Relaxed surfaces of CaLaMnNbO6 (Pc)

Miller indices refer to the conventional cell with roughly a = 5.6 Å, b = 5.8 Å, c = 9.8 Å, beta = 124.8°. A slab's termination, or an adsorbate's site, needn't be the most stable one. Unless it was free, the lattice is the bulk crystal's, which may come from another functional.

A (010) slab (8 Ca, 8 La, 8 Mn, 8 Nb and 48 O atoms), relaxed in r2SCAN+U:
80
Lattice="5.579 0 0 -0.0427 15.9575 0 0 0 27.5509" pbc="T T F"
O 1.036 1.461 7.998
O 1.014 9.439 7.997
O 3.803 2.327 8.606
O 3.781 10.305 8.605
La 2.705 0.314 9.226
La 2.683 8.293 9.226
Nb 5.549 2.165 9.291
O 0.468 4.027 9.346
Nb 5.527 10.144 9.29
O 0.447 12.006 9.345
Mn -0.015 5.99 9.672
O 4.982 7.926 9.65
Mn -0.036 13.97 9.672
O 4.961 15.906 9.651
Ca 2.738 3.847 9.96
Ca 2.716 11.826 9.959
O 1.837 6.336 10.465
O 1.816 14.315 10.464
O 1.496 1.691 10.646
O 1.474 9.669 10.646
O 4.45 2.324 11.223
O 4.273 5.467 11.16
O 4.428 10.302 11.222
O 4.252 13.446 11.16
Ca 5.52 0.241 11.974
Ca 5.499 8.22 11.973
O 2.147 4.084 12.177
O 2.125 12.062 12.177
Nb 2.682 6.031 12.274
Nb 2.661 14.01 12.273
Mn 2.701 2.017 12.429
Mn 2.679 9.996 12.429
O 3.235 7.897 12.474
O 3.213 15.876 12.474
La 5.411 3.953 12.6
La 5.39 11.932 12.599
O 1.028 6.405 13.248
O 1.007 14.384 13.248
O 0.946 1.591 13.644
O 0.924 9.57 13.644
O 3.725 5.581 13.906
O 3.704 13.56 13.906
O 3.828 2.416 14.304
O 3.807 10.395 14.303
La 2.612 7.943 14.951
La 2.591 15.922 14.951
O 0.456 3.909 15.078
Mn 5.479 6.007 15.122
O 0.435 11.887 15.077
Mn 5.459 13.986 15.122
Nb 5.484 2.042 15.278
Nb 5.462 10.021 15.277
O 4.948 0.095 15.373
O 4.926 8.073 15.373
Ca 2.72 4.231 15.577
Ca 2.699 12.21 15.576
O 1.65 6.314 16.329
O 1.63 14.292 16.328
O 1.497 1.479 16.389
O 1.476 9.458 16.389
O 4.275 5.68 16.905
O 4.255 13.659 16.904
O 4.64 2.345 17.088
O 4.619 10.324 17.088
Ca 5.519 7.838 17.591
Ca 5.498 15.816 17.591
Mn 2.788 2.002 17.88
O 2.206 3.937 17.9
Mn 2.767 9.981 17.879
O 2.185 11.916 17.9
O 3.271 0.038 18.207
O 3.249 8.017 18.207
La 5.486 4.303 18.323
Nb 2.75 6.155 18.261
La 5.465 12.282 18.322
Nb 2.73 14.134 18.26
O 1.005 6.317 18.946
O 0.984 14.295 18.945
O 3.817 5.45 19.553
O 3.796 13.428 19.553

A (010) slab (8 Ca, 8 La, 8 Mn, 8 Nb and 48 O atoms), relaxed in r2SCAN+U:
80
Lattice="5.579 0 0 -0.0427 15.9575 0 0 0 26.7446" pbc="T T F"
O 4.337 5.888 8.13
O 4.316 13.867 8.13
O 4.644 2.122 8.158
O 4.623 10.101 8.158
O 2.215 4.097 8.736
O 2.194 12.075 8.736
Ca 5.325 0.074 8.886
Ca 5.304 8.053 8.886
Mn 2.84 2.049 9.066
La 5.465 3.907 9.096
Mn 2.818 10.027 9.066
La 5.444 11.886 9.096
Nb 2.813 5.887 9.23
Nb 2.792 13.866 9.23
O 3.042 7.896 9.314
O 3.021 15.875 9.315
O 1 6.335 9.942
O 0.979 14.314 9.942
O 1.001 1.638 10.296
O 0.98 9.616 10.296
O 3.657 5.515 10.837
O 3.636 13.494 10.838
O 3.849 2.413 10.929
O 3.828 10.392 10.929
La 2.654 0.105 11.698
O 0.507 3.944 11.734
La 2.632 8.084 11.698
O 0.486 11.923 11.734
Nb 5.524 2.094 11.916
Mn 5.548 5.988 11.853
Nb 5.502 10.072 11.916
Mn 5.527 13.967 11.853
O 5.021 0.109 12.039
O 5 8.088 12.039
Ca 2.771 3.943 12.383
Ca 2.75 11.921 12.383
O 1.518 1.675 13.084
O 1.643 6.43 13.146
O 1.496 9.654 13.084
O 1.622 14.408 13.146
O 4.444 2.441 13.599
O 4.423 10.42 13.599
O 4.296 5.664 13.661
O 4.275 13.643 13.661
Ca 5.551 7.932 14.362
Ca 5.529 15.911 14.362
O 2.221 4.099 14.706
O 2.2 12.078 14.706
Nb 2.724 6.083 14.828
Nb 2.702 14.062 14.828
Mn 2.77 1.999 14.892
Mn 2.749 9.978 14.892
La 5.433 4.096 15.047
O 3.286 7.934 15.011
La 5.411 12.074 15.047
O 3.265 15.913 15.01
O 1.05 6.403 15.816
O 1.029 14.382 15.816
O 0.879 1.526 15.907
O 0.858 9.505 15.907
O 3.781 5.627 16.448
O 3.76 13.606 16.448
O 3.801 2.346 16.802
O 3.78 10.325 16.802
O 0.264 3.907 17.43
O 0.242 11.886 17.43
Nb 0.035 1.899 17.515
Nb 0.014 9.877 17.515
La 2.666 7.898 17.647
La 2.644 15.876 17.647
Mn 0.04 6.039 17.679
Mn 0.019 14.018 17.679
Ca 2.525 4.064 17.858
Ca 2.504 12.043 17.858
O 5.017 0.107 18.007
O 4.996 8.086 18.007
O 1.559 1.899 18.615
O 1.845 6.113 18.586
O 1.538 9.878 18.615
O 1.824 14.091 18.586

A (011) slab (8 Ca, 8 La, 8 Mn, 8 Nb and 48 O atoms, net moment 0.6 μB), relaxed in r2SCAN+U with the first 42 atoms held:
80
Lattice="5.579 0 0 -0.0213 9.8414 0 0 0 34.3163" pbc="T T F"
Mn 5.489 2.33 12.491
Mn 2.688 7.256 12.484
O 0.937 6.155 13.231
La 2.639 4.131 13.439
O 2.151 9.079 13.522
O 4.299 0.991 13.678
O 1.638 1.973 13.746
O 4.951 3.889 13.895
La 5.418 8.723 13.895
O 3.864 6.513 14.182
Nb 2.704 0.671 14.818
Nb 5.483 5.57 14.848
O 1.499 4.589 15.51
Ca 5.572 2.44 15.728
O 0.482 7.222 15.781
O 1.086 0.336 15.923
O 3.716 9.162 15.882
O 3.282 2.077 16.092
Ca 2.771 6.991 16.241
O 4.417 4.962 16.42
Mn 2.688 3.883 17.155
Mn 5.467 8.799 17.162
O 0.937 2.782 17.902
La 2.639 0.758 18.11
O 2.151 5.706 18.192
O 4.278 7.459 18.349
O 1.617 8.441 18.417
O 4.951 0.516 18.566
La 5.418 5.35 18.565
O 3.864 3.141 18.853
Nb 5.483 2.198 19.518
Nb 2.683 7.14 19.489
O 1.499 1.216 20.181
Ca 5.55 8.909 20.399
O 0.482 3.849 20.452
O 3.716 5.789 20.552
O 1.064 6.805 20.593
O 3.261 8.546 20.763
Ca 2.771 3.618 20.912
O 4.417 1.59 21.091
Mn 2.688 0.511 21.825
Mn 5.467 5.426 21.833
Mn 5.561 5.628 8.182
O 0.881 9.476 8.654
O 1.965 2.81 8.766
La 2.615 7.866 8.81
O 4.419 4.275 9.005
O 1.766 5.612 9.039
O 4.88 7.223 9.191
La 5.431 2.15 9.283
O 3.85 9.818 9.599
Nb 2.654 4.042 10.019
Nb 5.479 8.93 10.204
O 1.552 7.977 10.824
O 3.703 2.675 11.101
O 0.462 0.739 11.167
O 1.046 3.702 11.16
Ca 5.482 5.819 11.216
O 3.235 5.402 11.436
Ca 2.765 0.571 11.604
O 4.485 8.18 11.773
O 0.987 9.133 22.615
O 2.185 2.352 22.849
La 2.567 7.184 22.758
O 4.304 4.175 22.991
O 1.574 5.101 22.964
O 4.862 7.031 23.22
La 5.449 2.045 23.312
O 3.915 9.706 23.468
Nb 2.679 3.73 24.269
Nb 5.426 8.708 24.263
Ca 5.51 5.416 24.768
O 0.635 0.4 25.039
O 1.242 7.445 25.021
O 3.747 2.437 25.1
O 1.022 3.481 25.069
O 3.295 5.284 25.35
Ca 2.834 0.45 25.361
O 4.126 8.396 25.781
Mn 2.842 6.999 26.086

A (10-1) slab (8 Ca, 8 La, 8 Mn, 8 Nb and 48 O atoms), relaxed in r2SCAN+U with the first 32 atoms held:
80
Lattice="9.8414 0 0 -3.096 9.3418 0 0 0 26.3762" pbc="T T F"
O 2.75 3.628 11.268
O 6.123 8.299 11.268
La 7.642 3.711 11.746
La 1.173 8.382 11.746
Nb 4.182 2.332 11.805
Mn 0.926 4.667 11.8
Nb -2.286 7.003 11.805
Mn 4.299 9.338 11.8
Ca 0.661 0.91 11.888
Ca 4.034 5.581 11.888
O 5.587 1.059 12.388
O -0.882 5.73 12.388
O 2.83 1.27 12.837
O 6.202 5.941 12.837
O 0.181 2.97 12.977
O 3.553 7.641 12.977
O 4.499 3.475 13.399
O -1.97 8.146 13.399
O 8.47 0.733 13.53
O 2.001 5.403 13.53
O 7.395 3.259 14.058
O 0.927 7.93 14.058
La 2.387 3.26 14.535
La 5.759 7.931 14.535
Nb 9.076 2.307 14.595
Mn 5.835 4.664 14.59
Nb 2.607 6.978 14.595
Mn -0.633 9.335 14.59
Ca 5.945 1.426 14.678
Ca -0.523 6.097 14.678
O 0.885 1.374 15.178
O 4.257 6.045 15.178
O 4.538 2.963 8.106
O -1.931 7.634 8.106
O 8.006 0.773 8.186
O 1.537 5.444 8.186
O 7.746 3.597 8.398
O 1.277 8.268 8.399
Ca 5.588 0.963 8.745
Ca -0.881 5.634 8.745
O 0.875 1.459 8.873
La 2.517 3.29 8.919
Mn 5.774 4.318 8.897
O 4.248 6.13 8.874
La 5.89 7.96 8.919
Mn -0.695 8.989 8.897
Nb 8.902 2.202 9.04
Nb 2.433 6.873 9.04
O -0.086 3.814 10.074
O 3.287 8.485 10.074
O 3.752 1.176 10.229
O 7.125 5.847 10.229
O 8.305 1.632 10.735
O 1.837 6.303 10.735
O 5.455 3.497 10.807
O -1.014 8.168 10.807
O -0.116 3.922 15.53
O 3.257 8.593 15.53
O 3.835 1.327 15.613
O 7.208 5.998 15.612
O 8.067 1.515 16.158
O 1.598 6.186 16.158
O 5.386 3.467 16.341
O -1.083 8.138 16.341
O 2.806 3.609 17.225
O 6.178 8.28 17.226
Nb 4.105 2.126 17.284
Nb 7.478 6.797 17.284
Ca 0.718 0.987 17.423
Mn 0.736 4.432 17.376
Ca 4.091 5.658 17.423
Mn 4.109 9.103 17.376
La 7.448 3.276 17.69
La 0.979 7.947 17.69
O 5.774 1.466 18.029
O -0.696 6.137 18.029
O 2.995 0.887 18.178
O -0.251 2.904 18.223
O 6.367 5.559 18.177
O 3.121 7.574 18.222

A (111) slab (16 Ca, 16 La, 16 Mn, 16 Nb and 96 O atoms), relaxed in r2SCAN+U with the first 64 atoms held:
160
Lattice="11.3022 0 0 0.3869 16.035 0 0 0 26.5237" pbc="T T F"
O 6.384 1.14 11.268
O 6.577 9.157 11.268
La 9.072 1.091 11.657
Ca 9.199 4.974 11.733
La 9.265 9.108 11.657
Ca 9.393 12.992 11.733
O 1.335 1.155 11.794
Mn 0.797 3.252 11.835
Mn 6.452 3.258 11.839
Nb 6.552 7.247 11.818
Nb 0.92 7.273 11.836
O 1.529 9.172 11.794
Mn 0.99 11.27 11.835
Mn 6.646 11.276 11.839
Nb 1.113 15.29 11.836
Nb 6.746 15.265 11.818
La 3.707 1.487 11.933
O 0.252 5.383 11.882
La 3.9 9.505 11.933
O 0.445 13.4 11.882
Ca 3.87 5.42 12.044
Ca 4.064 13.438 12.044
O 6.481 5.34 12.37
O 6.675 13.358 12.37
O 4.826 7.507 12.804
O 5.02 15.524 12.804
O 8.242 2.894 13.003
O 2.575 3.693 13.043
O 10.712 7.832 13.031
O 8.435 10.911 13.003
O 2.769 11.71 13.043
O 10.906 15.849 13.031
O 5.171 2.735 13.521
O 1.982 6.936 13.48
O 7.569 7.692 13.488
O 5.365 10.753 13.521
O 2.176 14.954 13.48
O 7.763 15.709 13.488
O 11.018 3.006 13.71
O 11.211 11.024 13.71
O 9.321 5.209 14.098
O 9.514 13.226 14.098
La 0.706 5.16 14.487
La 0.9 13.177 14.487
Ca 0.64 1.026 14.564
Nb 9.296 3.299 14.648
O 4.272 5.224 14.624
Ca 0.834 9.043 14.564
Nb 9.489 11.316 14.648
O 4.466 13.241 14.624
O 2.995 1.434 14.713
Nb 3.663 3.325 14.666
Mn 3.733 7.321 14.665
Mn 9.389 7.328 14.669
O 3.188 9.452 14.713
Nb 3.856 11.342 14.666
Mn 3.927 15.339 14.665
Mn 9.583 15.345 14.669
La 6.644 5.557 14.763
La 6.837 13.574 14.763
Ca 6.614 1.472 14.874
Ca 6.807 9.49 14.874
O 9.225 1.392 15.2
O 9.418 9.41 15.2
O 10.943 2.761 8.003
O 7.439 7.107 8.012
O 11.137 10.781 8.003
O 7.633 15.125 8.011
O 5.442 2.969 8.135
O 1.832 7.318 8.117
O 5.637 10.986 8.135
O 2.025 15.334 8.116
O 3.785 5.115 8.53
O 3.98 13.133 8.529
La 6.517 5.285 8.759
La 6.712 13.303 8.759
Ca 6.37 0.998 8.913
O 9.777 5.151 8.856
La 0.973 5.505 8.946
Ca 6.564 9.014 8.913
O 9.969 13.169 8.856
La 1.166 13.521 8.946
Mn 9.215 7.223 8.973
Mn 9.409 15.241 8.973
Ca 1.038 1.242 9.108
Nb 9.544 3.184 9.084
Nb 3.869 3.309 9.123
Mn 3.615 7.212 9.084
Ca 1.232 9.26 9.108
Nb 9.737 11.202 9.084
Nb 4.064 11.326 9.123
Mn 3.808 15.229 9.084
O 8.69 1.42 9.151
O 8.884 9.438 9.151
O 3.622 1.302 9.422
O 3.817 9.319 9.421
O 1.943 3.396 9.695
O 2.138 11.414 9.695
O 7.762 3.819 10.089
O 7.956 11.837 10.09
O 5.445 6.865 10.181
O 11.094 7.643 10.212
O 5.639 14.883 10.181
O 11.288 15.661 10.212
O 10.364 2.97 10.748
O 10.558 10.988 10.748
O 4.619 3.597 10.812
O 2.43 6.654 10.753
O 4.812 11.614 10.812
O 2.623 14.671 10.753
O 8.259 6.954 10.878
O 8.452 14.971 10.878
O 7.566 3.56 15.584
O 7.759 11.577 15.584
O 11.249 7.104 15.68
O 11.442 15.122 15.68
O 2.151 3.927 15.801
O 5.441 7.759 15.78
O 2.344 11.944 15.801
O 5.634 15.776 15.78
O 4.752 3.013 16.308
O 10.349 3.708 16.285
O 4.946 11.031 16.308
O 10.542 11.725 16.285
O 8.111 6.758 16.452
O 8.304 14.776 16.452
O 0.738 1.28 17.14
O 2.617 7.118 17.059
O 0.931 9.297 17.14
O 2.811 15.136 17.059
O 7.007 1.2 17.306
O 7.2 9.217 17.306
O 5.933 5.493 17.403
Nb 0.68 7.268 17.405
Nb 6.359 7.433 17.383
O 6.126 13.511 17.403
Nb 0.873 15.286 17.405
Nb 6.553 15.45 17.384
La 3.364 1.363 17.496
Mn 0.94 3.423 17.465
Mn 6.636 3.478 17.488
Ca 3.608 5.029 17.464
La 3.558 9.381 17.496
Mn 1.133 11.44 17.465
Mn 6.829 11.496 17.488
Ca 3.802 13.046 17.464
La 9.309 1.673 17.627
La 9.502 9.691 17.627
Ca 9.454 5.361 17.742
Ca 9.647 13.379 17.742
O 0.566 5.427 17.839
O 0.76 13.444 17.839
O 2.694 3.21 18.444
O 2.888 11.228 18.444
O 8.401 3.543 18.457
O 10.454 7.628 18.461
O 8.594 11.561 18.457
O 10.647 15.645 18.461
O 5.144 7.941 18.647
O 5.338 15.959 18.647

A (001) slab (16 Ca, 16 La, 16 Mn, 16 Nb and 96 O atoms), relaxed in r2SCAN+U with the first 64 atoms held:
160
Lattice="11.158 0 0 0 11.5226 0 0 0 31.7803" pbc="T T F"
O 3.737 2.686 13.441
O 9.316 2.686 13.441
O 3.737 8.448 13.441
O 9.316 8.448 13.441
O 4.299 5.451 13.505
O 9.878 5.451 13.505
O 4.299 11.212 13.505
O 9.878 11.212 13.505
Mn 5.489 1.436 13.896
Mn 11.068 1.436 13.896
Nb 2.704 4.339 13.913
Nb 8.283 4.339 13.913
Mn 5.489 7.197 13.896
Mn 11.068 7.197 13.896
Nb 2.704 10.1 13.913
Nb 8.283 10.1 13.913
O 1.638 0.209 14.341
O 7.217 0.209 14.341
O 1.086 3.248 14.288
O 6.665 3.248 14.288
O 1.638 5.97 14.341
O 7.217 5.97 14.341
O 1.086 9.009 14.288
O 6.665 9.009 14.288
O 3.282 4.129 15.799
O 8.861 4.129 15.799
O 3.282 9.89 15.799
O 8.861 9.89 15.799
La 2.639 1.721 15.911
La 8.218 1.721 15.911
Ca 5.572 4.637 15.881
Ca 11.151 4.637 15.881
La 2.639 7.482 15.911
La 8.218 7.482 15.911
Ca 5.572 10.398 15.881
Ca 11.151 10.398 15.881
O 4.951 1.21 15.982
O 10.53 1.21 15.982
O 4.951 6.971 15.982
O 10.53 6.971 15.982
O 0.937 3.075 17.43
O 6.516 3.075 17.43
O 0.937 8.836 17.43
O 6.516 8.836 17.43
O 1.499 0.31 17.494
O 7.078 0.31 17.494
O 1.499 6.072 17.494
O 7.078 6.072 17.494
Nb 5.483 1.422 17.902
Nb 11.062 1.422 17.902
Mn 2.688 4.325 17.885
Mn 8.267 4.325 17.885
Nb 5.483 7.183 17.902
Nb 11.062 7.183 17.902
Mn 2.688 10.087 17.885
Mn 8.267 10.087 17.885
O 3.864 2.514 18.277
O 9.443 2.514 18.277
O 4.417 5.552 18.33
O 9.996 5.552 18.33
O 3.864 8.275 18.277
O 9.443 8.275 18.277
O 4.417 11.314 18.33
O 9.996 11.314 18.33
O 3.264 3.98 7.799
O 3.264 9.741 7.799
O 5.024 1.145 7.983
O 5.024 6.906 7.983
La 2.807 1.85 8.093
La 2.808 7.612 8.093
Ca 5.3 4.603 8.264
Ca 5.3 10.365 8.264
O 1.38 0.329 9.352
O 0.963 2.943 9.431
O 1.38 6.09 9.352
O 0.963 8.704 9.431
O 6.555 3.151 9.541
O 6.555 8.912 9.541
O 7.1 0.183 9.582
O 7.1 5.944 9.582
Nb 5.711 1.429 9.783
Mn 2.554 4.395 9.762
Nb 5.711 7.19 9.783
Mn 2.554 10.156 9.762
Mn 8.322 4.256 10.005
Mn 8.322 10.017 10.005
Nb 0.004 1.419 10.139
Nb 0.004 7.18 10.139
O 3.91 2.472 10.183
O 3.91 8.234 10.183
O 4.405 5.51 10.266
O 4.405 11.271 10.267
O 9.606 2.63 10.435
O 9.937 5.658 10.414
O 9.606 8.391 10.435
O 9.937 11.42 10.414
Ca 3.033 1.088 11.848
Ca 8.32 1.139 11.846
O 6.012 1.602 11.786
La 5.391 4.02 11.846
Ca 3.033 6.849 11.848
Ca 8.32 6.9 11.846
O 6.012 7.363 11.786
La 5.391 9.781 11.846
O 0.655 1.563 11.874
La 11.02 4.098 11.932
O 0.655 7.325 11.874
La 11.02 9.859 11.932
O 7.742 4.533 12.013
O 2.18 4.555 11.97
O 2.18 10.316 11.97
O 7.742 10.294 12.013
Ca 2.784 1.179 19.805
O 0.472 1.619 19.819
O 6.078 1.615 19.781
Ca 2.784 6.94 19.806
O 0.472 7.38 19.819
O 6.077 7.376 19.781
Ca 8.394 1.099 19.937
La 5.486 4.074 19.898
O 1.982 4.626 19.917
Ca 8.394 6.86 19.937
La 5.486 9.835 19.898
O 1.982 10.388 19.917
La 10.75 3.966 19.976
O 7.835 4.519 20.019
La 10.75 9.728 19.976
O 7.835 10.281 20.019
O 4.168 5.539 21.322
O 4.168 11.301 21.322
O 3.8 2.808 21.37
O 3.8 8.57 21.37
O 9.272 2.64 21.546
O 9.272 8.401 21.546
Nb 2.593 4.341 21.653
O 9.853 5.433 21.656
Nb 2.593 10.102 21.653
O 9.853 11.194 21.656
Mn 5.406 1.403 21.771
Mn 5.406 7.164 21.771
Mn 0.242 1.379 22.036
Nb 8.082 4.339 22.039
Mn 0.241 7.141 22.036
Nb 8.082 10.101 22.039
O 6.614 3.168 22.202
O 1.045 3.269 22.161
O 6.614 8.929 22.202
O 1.045 9.03 22.161
O 7.154 0.277 22.271
O 7.154 6.038 22.271
O 1.747 5.745 22.615
O 1.748 11.506 22.616
La 8.584 1.63 23.638
Ca 11.02 4.684 23.571
La 8.583 7.392 23.638
Ca 11.02 10.444 23.571
O 8.781 4.077 23.828
O 8.781 9.839 23.828
O 10.587 1.125 23.996
O 10.586 6.887 23.996
